Relaxed surfaces of Ti4TaAl3 (I4/mcm)

Miller indices refer to the conventional cell with roughly a = 10.2 Å, c = 5.1 Å. A slab's termination, or an adsorbate's site, needn't be the most stable one. Unless it was free, the lattice is the bulk crystal's, which may come from another functional.

A (101) slab (36 Al, 12 Ta and 48 Ti atoms), relaxed in r2SCAN:
96
Lattice="10.3125 0 0 0 11.5062 0 0 0 27.927" pbc="T T F"
Ti 7.483 1.773 7.776
Ti 2.327 7.526 7.776
Al 1.764 0.842 8.027
Al 6.921 6.595 8.027
Al 5.042 2.984 8.115
Al 10.198 8.738 8.115
Ti 4.397 0.258 8.349
Ta 10.192 2.739 8.337
Ti 9.554 6.011 8.349
Ta 5.036 8.493 8.337
Ti 4.32 5.735 8.537
Ti 9.477 11.488 8.537
Al 1.724 4.992 8.592
Al 6.88 10.745 8.592
Ti 7.538 4.171 9.126
Ti 2.382 9.924 9.126
Ti 2.819 2.814 9.735
Ti 7.975 8.567 9.735
Ti 5.861 1.403 10.329
Ti 0.705 7.156 10.329
Al 8.543 1.985 10.352
Al 3.386 7.738 10.352
Al 5.179 4.066 10.508
Ta 10.283 4.066 10.499
Al 0.023 9.819 10.508
Ta 5.127 9.819 10.499
Ti 0.707 1.02 10.655
Ti 5.863 6.773 10.655
Al 3.366 0.437 10.958
Al 8.522 6.19 10.958
Ti 2.822 5.276 11.293
Ti 7.978 11.029 11.293
Ti 7.477 3.959 12.124
Ti 2.321 9.712 12.124
Al 1.698 3.078 12.448
Al 6.854 8.831 12.448
Ti 4.377 2.539 12.692
Ti 9.533 8.292 12.692
Al 5.13 5.226 12.804
Ta 10.286 5.187 12.825
Ta 5.13 10.94 12.825
Al 10.286 10.979 12.804
Ti 9.517 2.136 13.037
Ti 4.361 7.889 13.037
Al 6.87 1.498 13.101
Al 1.714 7.251 13.101
Ti 2.348 0.7 13.643
Ti 7.504 6.453 13.643
Ti 2.808 5.053 14.284
Ti 7.964 10.806 14.284
Al 8.598 4.256 14.826
Al 3.442 10.009 14.826
Ti 5.952 3.617 14.89
Ti 0.796 9.37 14.89
Al 0.027 0.527 15.123
Ta 5.183 0.566 15.102
Ta 0.026 6.319 15.102
Al 5.183 6.28 15.123
Ti 0.78 3.214 15.235
Ti 5.936 8.967 15.235
Al 3.458 2.675 15.479
Al 8.614 8.428 15.479
Ti 7.992 1.794 15.803
Ti 2.835 7.547 15.803
Ti 2.334 0.477 16.634
Ti 7.49 6.23 16.634
Al 1.791 5.316 16.969
Al 6.947 11.069 16.969
Ti 4.45 4.733 17.272
Ti 9.606 10.486 17.272
Ta 5.185 1.687 17.428
Al 10.29 1.687 17.419
Ta 0.029 7.44 17.428
Al 5.133 7.44 17.419
Al 6.926 3.768 17.575
Ti 9.608 4.35 17.598
Al 1.77 9.522 17.575
Ti 4.452 10.103 17.598
Ti 2.337 2.939 18.192
Ti 7.493 8.692 18.192
Ti 7.93 1.583 18.801
Ti 2.774 7.336 18.801
Al 3.432 0.761 19.335
Al 8.589 6.514 19.335
Ti 0.836 0.018 19.39
Ti 5.992 5.771 19.39
Ta 5.276 3.014 19.59
Ti 0.759 5.495 19.578
Ta 0.12 8.767 19.59
Ti 5.915 11.248 19.578
Al 0.115 2.769 19.812
Al 5.271 8.522 19.812
Al 3.392 4.911 19.9
Al 8.548 10.664 19.9
Ti 7.986 3.98 20.151
Ti 2.83 9.734 20.151

A (110) slab (24 Al, 8 Ta and 32 Ti atoms), relaxed in r2SCAN:
64
Lattice="5.1034 0 0 0 14.5841 0 0 0 29.4841" pbc="T T F"
Al 1.276 0 7.482
Al 3.828 0 7.482
Al 2.552 3.605 8.477
Al 0 10.979 8.477
Ti 0 5.017 8.624
Ti 2.552 9.567 8.624
Ti 0 2.218 8.69
Ti 2.552 12.366 8.69
Ti 2.552 6.109 9.674
Ti 0 8.475 9.673
Ti 2.552 1.112 9.755
Ti 0 13.472 9.755
Ta 1.278 3.642 11.033
Ta 3.825 3.642 11.033
Ta 1.274 10.942 11.033
Ta 3.83 10.942 11.033
Al 0 6.095 11.084
Al 2.552 8.489 11.084
Al 0 1.215 11.185
Al 2.552 13.369 11.185
Ti 2.552 6.163 12.506
Ti 0 8.421 12.505
Ti 2.552 1.099 12.58
Ti 0 13.485 12.58
Al 2.552 3.639 13.487
Al 0 10.945 13.487
Ti 0 5.068 13.638
Ti 2.552 9.516 13.638
Ti 0 2.22 13.7
Ti 2.552 12.365 13.7
Al 1.276 7.292 14.703
Al 3.828 7.292 14.703
Al 1.276 0 14.781
Al 3.828 0 14.781
Ti 2.552 2.224 15.846
Ti 2.552 5.073 15.784
Ti 0 9.512 15.784
Ti 0 12.36 15.846
Al 0 3.653 15.997
Al 2.552 10.931 15.997
Ti 0 6.193 16.904
Ti 2.552 8.391 16.904
Ti 0 1.129 16.979
Ti 2.552 13.455 16.979
Al 2.552 6.077 18.299
Al 0 8.507 18.299
Al 2.552 1.197 18.4
Al 0 13.387 18.4
Ta 1.274 3.65 18.451
Ta 3.83 3.65 18.451
Ta 1.278 10.934 18.451
Ta 3.825 10.934 18.451
Ti 0 6.18 19.73
Ti 2.552 8.404 19.73
Ti 0 1.183 19.811
Ti 2.552 13.401 19.81
Ti 2.552 5.074 20.794
Ti 0 9.51 20.794
Ti 2.552 2.275 20.86
Ti 0 12.309 20.86
Al 0 3.687 21.007
Al 2.552 10.897 21.007
Al 1.276 7.292 22.002
Al 3.828 7.292 22.002

A (211) slab (48 Al, 16 Ta and 64 Ti atoms), relaxed in r2SCAN:
128
Lattice="11.5062 0 0 -4.5271 13.7852 0 0 0 28.0694" pbc="T T F"
Ti 2.085 1.62 7.664
Ti 8.294 1.748 7.743
Ti 5.575 8.512 7.664
Ti 0.278 8.641 7.743
Ti -0.55 3.29 7.774
Ti 2.94 10.183 7.774
Al 10.867 0.594 7.961
Al 2.851 7.487 7.961
Ta 5.496 0.726 8.184
Ta 8.986 7.618 8.184
Al 6.163 3.485 8.36
Al -1.853 10.378 8.36
Al -0.479 6.059 8.755
Al 3.01 12.952 8.755
Al 1.793 4.078 8.902
Ti 8.695 4.498 8.875
Al 5.283 10.971 8.902
Ti 0.678 11.391 8.875
Ti 4.202 5.422 9.256
Al 6.675 6.588 9.291
Ti -3.814 12.314 9.256
Al -1.342 13.481 9.291
Ta 4.068 2.307 9.631
Ta 7.557 9.199 9.631
Al 9.909 2.194 9.888
Al 1.892 9.087 9.888
Ti 1.043 1.551 10.012
Ti 4.533 8.444 10.012
Ti 7.203 1.677 10.18
Ti -0.814 8.569 10.18
Ti 1.716 6.429 10.363
Ti 5.206 13.322 10.363
Ti -0.212 4.362 10.88
Ti 8.839 6.493 10.898
Ti 3.278 11.254 10.88
Ti 0.823 13.386 10.898
Ti 6.01 4.565 11.042
Ti -2.006 11.458 11.042
Ta 2.962 3.843 11.406
Ta 6.451 10.735 11.407
Al 8.609 3.738 11.477
Al 0.593 10.631 11.477
Al 3.923 6.447 11.889
Al -4.094 13.34 11.889
Ti 2.877 0.679 12.14
Ti 6.367 7.572 12.14
Al 5.111 2.233 12.188
Al -2.906 9.126 12.188
Al 7.656 0.01 12.339
Al -0.361 6.902 12.339
Ti 9.913 1.548 12.572
Ti 1.896 8.44 12.572
Al 0.88 2.678 12.761
Al 4.369 9.571 12.761
Ta 1.804 5.299 13.191
Al 7.599 5.327 13.197
Al -0.418 12.22 13.197
Ta 5.294 12.192 13.19
Ti -1.252 4.586 13.547
Ti 2.238 11.479 13.547
Ti 7.36 2.605 13.703
Ti -0.656 9.498 13.703
Ti 4.925 4.728 13.776
Ti -3.091 11.621 13.776
Ti 5.543 0.52 14.293
Ti 9.033 7.413 14.293
Ti 3.108 2.644 14.367
Ti 6.598 9.536 14.367
Ti 0.214 0.662 14.522
Ti 3.704 7.555 14.522
Ta 0.648 6.842 14.879
Al 6.359 6.814 14.872
Al -1.658 13.707 14.872
Ta 4.138 13.735 14.879
Al 9.589 2.57 15.309
Al 1.572 9.463 15.309
Ti 0.556 3.701 15.498
Ti 4.045 10.593 15.498
Al 2.813 5.239 15.73
Al 6.303 12.132 15.73
Al 5.358 3.015 15.881
Ti 7.591 4.57 15.929
Al -2.659 9.908 15.881
Ti -0.425 11.462 15.929
Al -1.471 5.694 16.18
Al 2.019 12.587 16.18
Al 1.859 1.51 16.592
Al 5.349 8.403 16.592
Ta 7.507 1.406 16.663
Ta -0.51 8.299 16.663
Ti 4.458 0.683 17.028
Ti 7.948 7.576 17.028
Ti 10.68 0.887 17.189
Ti 5.119 5.648 17.172
Ti 2.664 7.78 17.189
Ti -2.898 12.541 17.172
Ti 0.736 5.712 17.706
Ti 4.225 12.605 17.706
Ti 3.266 3.572 17.889
Ti 6.755 10.464 17.889
Ti 9.425 3.697 18.057
Ti 1.409 10.59 18.057
Al 0.56 3.054 18.181
Al 4.049 9.947 18.181
Ta 6.401 2.942 18.438
Ta -1.616 9.834 18.438
Al 7.284 5.553 18.778
Ti -1.75 6.72 18.814
Al -0.733 12.446 18.778
Ti 1.739 13.612 18.814
Ti 1.774 0.75 19.194
Al 8.676 1.171 19.167
Ti 5.263 7.643 19.194
Al 0.659 8.063 19.167
Al 2.931 6.082 19.315
Al 6.421 12.974 19.315
Al 4.305 1.764 19.71
Al 7.795 8.656 19.71
Ta 4.973 4.523 19.885
Ta -3.044 11.415 19.885
Al -0.399 4.654 20.108
Al 3.091 11.547 20.108
Ti -0.488 1.959 20.296
Ti 2.174 3.5 20.326
Ti 3.002 8.851 20.296
Ti 5.664 10.393 20.326
Ti 8.383 3.629 20.405
Ti 0.367 10.521 20.405

A (100) slab (12 Al, 4 Ta and 16 Ti atoms), relaxed in r2SCAN:
32
Lattice="5.1034 0 0 0 10.3125 0 0 0 25.6759" pbc="T T F"
Ti 2.552 4.41 7.653
Ti 0 5.903 7.653
Al 0 3.298 8.438
Al 2.552 7.015 8.438
Ti 2.552 2.482 9.584
Ti 0 7.831 9.584
Al 1.276 0 10.042
Al 3.828 0 10.042
Ta 1.276 5.156 10.213
Ta 3.828 5.156 10.213
Ti 0 2.37 11.051
Ti 2.552 7.943 11.051
Al 2.552 3.506 12.033
Al 0 6.806 12.033
Ti 2.552 0.792 12.427
Ti 0 9.521 12.427
Ti 0 4.364 13.248
Ti 2.552 5.948 13.248
Al 0 1.65 13.642
Al 2.552 8.662 13.642
Ti 2.552 2.787 14.624
Ti 0 7.526 14.624
Ta 1.276 0 15.462
Ta 3.828 0 15.462
Al 1.276 5.156 15.633
Al 3.828 5.156 15.633
Ti 0 2.674 16.091
Ti 2.552 7.638 16.091
Al 2.552 1.859 17.237
Al 0 8.454 17.237
Ti 0 0.746 18.022
Ti 2.552 9.567 18.022

A (411) slab (60 Al, 20 Ta and 80 Ti atoms), relaxed in r2SCAN:
160
Lattice="11.5062 0 0 2.452 21.0021 0 0 0 25.3847" pbc="T T F"
Al 1.224 2.6 7.732
Al 4.377 5.443 7.729
Ti 2.891 10.25 7.727
Al 2.45 13.101 7.732
Al 5.603 15.944 7.729
Ti 4.117 20.751 7.727
Ta 10.201 5.258 7.853
Ta 11.427 15.759 7.853
Ti 5.74 7.928 8.039
Ti 6.966 18.429 8.039
Al 8.857 2.945 8.087
Ti 7.068 5.132 8.117
Al 9.615 10.017 8.145
Al 10.083 13.446 8.087
Ti 8.294 15.633 8.117
Al 10.841 20.518 8.145
Ti 11.688 8.025 8.229
Ti 12.914 18.526 8.229
Ti 6.434 1.701 8.365
Ti 7.66 12.202 8.365
Al 4.126 0.263 8.542
Ti 10.782 0.768 8.461
Ti 1.536 5.279 8.5
Al 5.352 10.764 8.542
Ti 12.008 11.269 8.461
Ti 2.762 15.78 8.5
Al 2.962 7.563 8.556
Al 4.188 18.064 8.556
Ta 8.866 7.316 8.823
Ta 10.092 17.817 8.823
Ti 3.736 3.086 8.991
Ti 4.962 13.587 8.991
Ti 11.051 3.398 9.758
Ta 7.556 9.425 9.826
Ti 12.277 13.899 9.758
Ta 8.782 19.926 9.826
Al 1.825 9.443 10.01
Al 3.051 19.944 10.01
Ti 1.987 1.337 10.18
Al 10.892 6.269 10.186
Ti 3.213 11.838 10.18
Al 12.118 16.77 10.186
Ti 8.259 1.492 10.327
Al 6.108 3.68 10.329
Ti 9.485 11.993 10.327
Al 7.334 14.181 10.329
Ti 8.631 4.802 10.395
Al 6.641 6.871 10.352
Ti 4.528 8.931 10.399
Ti 9.857 15.303 10.396
Al 7.867 17.372 10.352
Ti 5.754 19.432 10.399
Ti 4.084 5.727 10.479
Ti 5.31 16.228 10.479
Ti 10.657 9.152 10.579
Ti 11.883 19.653 10.579
Ta 5.231 1.041 10.928
Al 1.879 4.186 10.909
Ta 6.457 11.542 10.928
Al 3.104 14.687 10.909
Al 10.897 0.94 11.126
Al 12.123 11.441 11.126
Ti 1.713 7.044 11.26
Ti 2.939 17.546 11.26
Ti 8.846 7.44 11.857
Ti 10.072 17.941 11.857
Ta 4.051 3.023 12.06
Ta 5.277 13.524 12.06
Al 9.809 2.971 12.194
Al 11.035 13.472 12.194
Al 8.537 10.309 12.261
Al 9.763 20.81 12.261
Al 3.077 0.435 12.576
Ti 11.393 5.256 12.648
Ti 5.994 5.492 12.602
Ti 6.291 8.803 12.581
Al 4.303 10.936 12.576
Ti 12.619 15.757 12.648
Ti 7.22 15.993 12.602
Ti 7.517 19.304 12.581
Ti 7.092 2.713 12.737
Ti 8.318 13.214 12.737
Ti 0.985 2.477 12.783
Al 3.902 7.535 12.809
Ti 1.914 9.667 12.803
Ti 2.211 12.978 12.783
Al 5.128 18.036 12.809
Ti 3.14 20.168 12.803
Al 11.175 8.161 13.124
Al 12.401 18.662 13.124
Al 8.676 4.999 13.191
Al 9.902 15.5 13.191
Ta 2.928 4.946 13.325
Ta 4.154 15.447 13.325
Ti 9.64 0.529 13.528
Ti 10.866 11.03 13.528
Ti 5.266 0.925 14.125
Ti 6.492 11.426 14.125
Al 7.588 7.029 14.259
Al 8.814 17.53 14.259
Al 5.101 3.783 14.475
Ta 1.748 6.928 14.457
Al 6.327 14.284 14.475
Ta 2.974 17.429 14.457
Ti 9.054 9.319 14.806
Ti 10.28 19.82 14.806
Ti 2.895 2.242 14.906
Ti 4.121 12.744 14.906
Al 0.339 1.098 15.033
Ti 9.854 3.167 14.989
Ti 3.677 9.54 14.986
Al 1.565 11.599 15.033
Ti 11.08 13.668 14.989
Ti 4.903 20.041 14.986
Al 0.871 4.289 15.055
Ti 10.226 6.478 15.058
Al 2.097 14.79 15.055
Ti 11.452 16.979 15.058
Al 7.593 1.7 15.199
Ti 4.992 6.632 15.205
Al 8.819 12.201 15.199
Ti 6.218 17.133 15.205
Al 6.38 9.027 15.375
Al 7.606 19.528 15.375
Ti 7.434 4.571 15.627
Ta 12.155 9.045 15.559
Ti 8.66 15.072 15.627
Ta 13.381 19.546 15.559
Ti 3.243 4.883 16.393
Ti 4.469 15.384 16.393
Ta 9.62 0.653 16.562
Ta 10.846 11.154 16.562
Al 4.017 0.406 16.829
Al 2.853 7.706 16.843
Al 5.243 10.907 16.829
Al 4.079 18.207 16.843
Ti 5.443 2.69 16.885
Ti 7.703 7.201 16.924
Ti 6.669 13.191 16.885
Ti 8.929 17.702 16.924
Ti 12.051 6.268 17.02
Ti 13.277 16.769 17.02
Al 10.096 8.453 17.24
Ti 8.023 10.446 17.156
Al 11.322 18.954 17.24
Ti 9.249 20.947 17.156
Ti 1.239 0.041 17.346
Ti 11.417 2.838 17.268
Al 9.628 5.024 17.298
Ti 2.465 10.542 17.346
Ti 12.643 13.339 17.268
Al 10.854 15.525 17.298
Ta 8.284 2.711 17.532
Ta 9.51 13.212 17.532
Al 2.602 2.527 17.656
Al 5.755 5.369 17.652
Ti 5.314 8.221 17.658
Al 3.828 13.028 17.656
Al 6.981 15.87 17.652
Ti 6.54 18.722 17.658

A (111) slab (36 Al, 12 Ta and 48 Ti atoms, net moment 1.8 μB), relaxed in r2SCAN with the first 34 atoms held:
96
Lattice="11.5062 0 0 2.2636 11.2813 0 0 0 27.4435" pbc="T T F"
Al 2.766 3.839 11.631
Al 11.192 7.597 11.631
Al 10.061 3.529 12.329
Ti 6.277 8.004 12.265
Ti 4.461 10.221 12.265
Ti 5.145 2.787 12.453
Ti 10.629 10.137 12.453
Al 6.413 5.254 12.676
Ta 12.166 5.254 12.676
Ta 7.545 10.895 12.676
Al 13.298 10.895 12.676
Ti 0.796 2.081 12.9
Ti 9.082 6.012 12.9
Al 7.387 1.339 13.024
Ti 3.744 5.929 13.088
Ti 1.928 8.146 13.088
Al 3.176 1.029 13.722
Al 8.519 8.552 13.722
Ti 9.767 1.436 14.355
Ti 7.95 3.653 14.355
Al 4.308 8.243 14.419
Ti 2.613 3.569 14.543
Ti 10.898 7.5 14.543
Al 5.281 4.327 14.767
Ta 11.035 4.327 14.767
Ta 6.413 9.968 14.767
Al 12.166 9.968 14.767
Ti 6.549 6.795 14.991
Ti 3.329 10.725 14.991
Al 1.634 6.052 15.115
Ti 5.418 1.578 15.179
Ti 9.497 10.642 15.179
Al 0.502 1.984 15.812
Al 8.929 5.743 15.812
Al 13.128 9.459 7.677
Ti 4.417 0.634 8.33
Al 12.064 5.207 8.253
Al 8.684 6.937 8.305
Ti 8.393 9.766 8.299
Ti 10.543 0.764 8.417
Al 1.765 1.524 8.365
Ti 7.041 4.626 8.471
Ta 2.879 7.199 8.483
Ta 7.632 1.618 8.591
Al 9.597 3.37 8.803
Ti 2.998 4.048 8.856
Ti 6.025 7.659 8.922
Ti 11.333 7.785 8.893
Ti 4.094 9.999 8.892
Al 10.814 10.399 9.481
Al 5.338 2.842 9.614
Ti 12.013 3.248 10.181
Ti 10.205 5.545 10.244
Al 6.477 9.981 10.297
Ti 4.872 5.438 10.375
Ti 13.181 9.333 10.414
Ta 6.392 0.493 10.517
Ta 1.802 6.178 10.53
Al 0.662 0.546 10.559
Al 7.566 6.204 10.583
Ti 8.832 8.613 10.674
Ti 3.295 1.257 10.75
Ti 9.486 1.225 10.91
Ti 7.633 3.443 10.919
Al 3.924 7.922 10.872
Ti 4.061 6.138 16.524
Ti 2.208 8.357 16.533
Al 7.771 1.66 16.572
Ti 8.399 8.324 16.693
Ti 2.862 0.968 16.769
Al 4.128 3.377 16.86
Ta 9.893 3.403 16.913
Al 11.033 9.035 16.884
Ta 5.302 9.088 16.926
Ti 10.02 0.248 17.03
Ti 6.823 4.143 17.069
Al 7.482 10.882 17.147
Ti 1.489 4.036 17.2
Ti 11.187 6.333 17.262
Al 6.357 6.739 17.83
Al 3.145 10.463 17.962
Ti 5.669 1.922 18.521
Ti 0.361 1.796 18.551
Ti 8.697 5.533 18.587
Al 2.098 6.212 18.641
Ti 9.864 10.864 18.552
Ta 4.063 7.963 18.853
Ta 8.816 2.382 18.961
Ti 4.654 4.955 18.972
Ti 12.657 8.817 19.026
Al 3.011 2.644 19.139
Al 9.93 8.058 19.079
Ti 7.278 8.947 19.114
Ti 5.565 11.096 19.145
Al 11.137 4.375 19.19
Al 10.072 0.123 19.766

A (001) slab (36 Al, 12 Ta and 48 Ti atoms), relaxed in r2SCAN:
96
Lattice="10.3125 0 0 0 10.3125 0 0 0 30.2102" pbc="T T F"
Al 5.156 5.156 7.467
Ta 5.156 0 7.669
Al 1.788 3.453 8.616
Al 8.524 6.859 8.616
Ti 9.576 2.375 8.833
Ti 7.451 4.364 8.81
Ti 2.862 5.948 8.81
Ti 0.737 7.938 8.833
Al 6.92 1.729 8.914
Al 3.392 8.583 8.914
Ti 2.469 0.799 9.031
Ti 4.425 2.759 8.956
Ti 5.888 7.554 8.956
Ti 7.843 9.513 9.031
Ta 0 5.156 9.759
Al 0 0 9.862
Al 5.156 5.156 10.039
Ta 5.156 0 10.117
Ti 0.752 2.33 11.128
Ti 9.56 7.983 11.128
Al 8.603 3.441 11.186
Ti 2.819 4.411 11.175
Ti 7.494 5.901 11.175
Al 1.709 6.871 11.186
Ti 7.99 0.758 11.381
Ti 5.955 2.837 11.412
Ti 4.358 7.476 11.412
Ti 2.323 9.555 11.381
Al 3.429 1.766 11.507
Al 6.883 8.546 11.507
Ta 0 5.156 12.394
Al 0 0 12.517
Al 5.156 5.156 12.593
Ta 5.156 0 12.713
Al 1.742 3.416 13.642
Al 8.57 6.897 13.642
Ti 9.534 2.336 13.716
Ti 7.497 4.372 13.741
Ti 2.816 5.941 13.741
Ti 0.779 7.977 13.716
Ti 2.356 0.769 13.954
Al 6.883 1.727 13.981
Ti 4.387 2.803 13.986
Ti 5.926 7.509 13.986
Al 3.429 8.586 13.981
Ti 7.956 9.544 13.954
Ta 0 5.156 14.946
Al 0 0 15.078
Al 5.156 5.156 15.133
Ta 5.156 0 15.265
Ti 0.77 2.353 16.224
Al 8.586 3.429 16.229
Al 1.727 6.883 16.229
Ti 9.543 7.959 16.224
Ti 2.801 4.388 16.257
Ti 7.512 5.925 16.257
Ti 7.972 0.784 16.47
Ti 5.935 2.821 16.495
Ti 4.377 7.492 16.495
Ti 2.34 9.528 16.47
Al 3.414 1.74 16.569
Al 6.899 8.572 16.569
Ta 0 5.156 17.498
Al 0 0 17.618
Al 5.156 5.156 17.693
Ta 5.156 0 17.817
Al 1.727 3.389 18.703
Al 8.585 6.923 18.703
Ti 9.514 2.319 18.798
Ti 7.479 4.399 18.829
Ti 2.833 5.913 18.829
Ti 0.799 7.993 18.798
Ti 2.338 0.745 19.035
Al 6.866 1.716 19.024
Al 3.447 8.597 19.024
Ti 7.975 9.568 19.035
Ti 4.404 2.827 19.083
Ti 5.909 7.486 19.083
Ta 0 5.156 20.093
Al 0 0 20.171
Al 5.156 5.156 20.348
Ta 5.156 0 20.451
Ti 2.687 4.357 21.179
Ti 7.625 5.956 21.179
Ti 0.731 2.398 21.255
Al 8.548 3.427 21.296
Al 1.765 6.885 21.296
Ti 9.582 7.915 21.255
Ti 8.018 0.792 21.4
Ti 5.892 2.781 21.378
Ti 4.42 7.531 21.378
Ti 2.294 9.52 21.4
Al 3.367 1.702 21.595
Al 6.945 8.61 21.595
Ta 0 5.156 22.541
Al 0 0 22.743

A (310) slab (48 Al, 16 Ta and 64 Ti atoms), relaxed in r2SCAN with the first 46 atoms held:
128
Lattice="5.1034 0 0 0 32.611 0 0 0 27.742" pbc="T T F"
Ti 0 -0.001 11.7
Ti 2.552 16.304 11.7
Al 0 2.717 11.945
Al 2.552 13.587 11.943
Al 2.552 19.023 11.945
Al 0 29.892 11.943
Ti 2.552 4.048 12.486
Al 1.276 6.522 12.487
Al 3.828 6.522 12.487
Ti 2.552 8.996 12.488
Ti 0 20.354 12.486
Al 1.276 22.828 12.487
Al 3.828 22.828 12.487
Ti 0 25.301 12.488
Al 0 10.327 13.03
Al 0 15.763 13.031
Al 2.552 26.633 13.03
Al 2.552 32.068 13.031
Ti 0 13.046 13.274
Ti 2.552 29.351 13.274
Ti 2.552 11.559 13.77
Ti 0 27.865 13.77
Ti 0 4.544 13.972
Ti 2.552 20.849 13.972
Ta 1.276 1.631 14.118
Ta 3.828 1.631 14.118
Ta 1.276 17.936 14.118
Ta 3.828 17.936 14.118
Ti 2.552 15.023 14.263
Ti 0 31.328 14.263
Ti 0 8.007 14.465
Ti 2.552 24.313 14.465
Ti 2.552 6.521 14.961
Ti 0 22.827 14.961
Al 2.552 3.804 15.204
Al 2.552 9.239 15.206
Al 0 20.109 15.204
Al 0 25.545 15.206
Ti 0 10.571 15.747
Al 1.276 13.044 15.748
Al 3.828 13.044 15.748
Ti 0 15.518 15.749
Ti 2.552 26.876 15.747
Al 1.276 29.35 15.748
Al 3.828 29.35 15.748
Ti 2.552 31.824 15.749
Ti 2.552 7.606 7.535
Ti 0 23.911 7.535
Ti 2.552 2.17 7.818
Ta 1.301 4.879 7.796
Ta 3.802 4.879 7.796
Ti 0 18.476 7.818
Ta 1.25 21.184 7.796
Ta 3.853 21.184 7.796
Ti 2.552 11.275 8.057
Ti 0 27.581 8.057
Ti 0 9.85 8.55
Al 0 12.589 8.515
Ti 2.552 26.155 8.55
Al 2.552 28.894 8.515
Al 0 7.077 8.679
Al 2.552 23.382 8.679
Ti 0 2.516 9.142
Al 1.281 16.298 9.131
Al 3.823 16.298 9.131
Ti 2.552 18.822 9.142
Al 1.271 32.604 9.131
Al 3.832 32.604 9.131
Ti 2.552 13.727 9.297
Ti 0 30.032 9.297
Al 2.552 9.215 9.763
Al 0 25.521 9.763
Al 2.552 3.819 9.877
Al 0 20.124 9.877
Ti 2.552 6.508 9.985
Ti 0 22.814 9.985
Ti 0 5.034 10.5
Ti 2.552 21.339 10.5
Ti 0 14.329 10.688
Ti 2.552 30.634 10.688
Ta 1.274 11.432 10.808
Ta 3.83 11.432 10.808
Ta 1.278 27.737 10.808
Ta 3.825 27.737 10.808
Ti 0 8.501 11.007
Ti 2.552 24.806 11.007
Ti 2.552 1.466 11.167
Ti 0 17.771 11.167
Al 0 0.532 16.241
Al 2.552 16.838 16.241
Al 0 5.979 16.268
Al 2.552 22.285 16.268
Ti 0 3.22 16.566
Ti 2.552 19.526 16.566
Ti 2.552 1.776 17.168
Ti 2.552 11.079 17.238
Ti 0 18.082 17.168
Ti 0 27.385 17.238
Ta 1.274 8.144 17.414
Ta 3.829 8.144 17.414
Ta 1.277 24.45 17.414
Ta 3.826 24.45 17.414
Ti 2.552 5.306 17.516
Ti 0 21.612 17.516
Ti 2.552 14.574 17.655
Ti 0 30.879 17.655
Ti 0 13.022 18.154
Ti 2.552 29.328 18.154
Al 0 10.381 18.507
Al 2.552 26.687 18.507
Al 0 15.67 18.587
Al 2.552 31.976 18.587
Ti 0 0.893 18.818
Ti 2.552 17.199 18.818
Ti 0 5.894 18.947
Ti 2.552 22.2 18.947
Al 1.268 3.39 19.062
Al 3.836 3.39 19.062
Al 1.284 19.695 19.062
Al 3.82 19.695 19.062
Al 2.552 12.635 19.428
Al 0 28.94 19.428
Ti 2.552 9.785 19.63
Ti 0 26.09 19.63
Al 2.552 7.008 19.723
Al 0 23.314 19.723
Ti 0 8.263 20.159
Ti 2.552 24.569 20.159
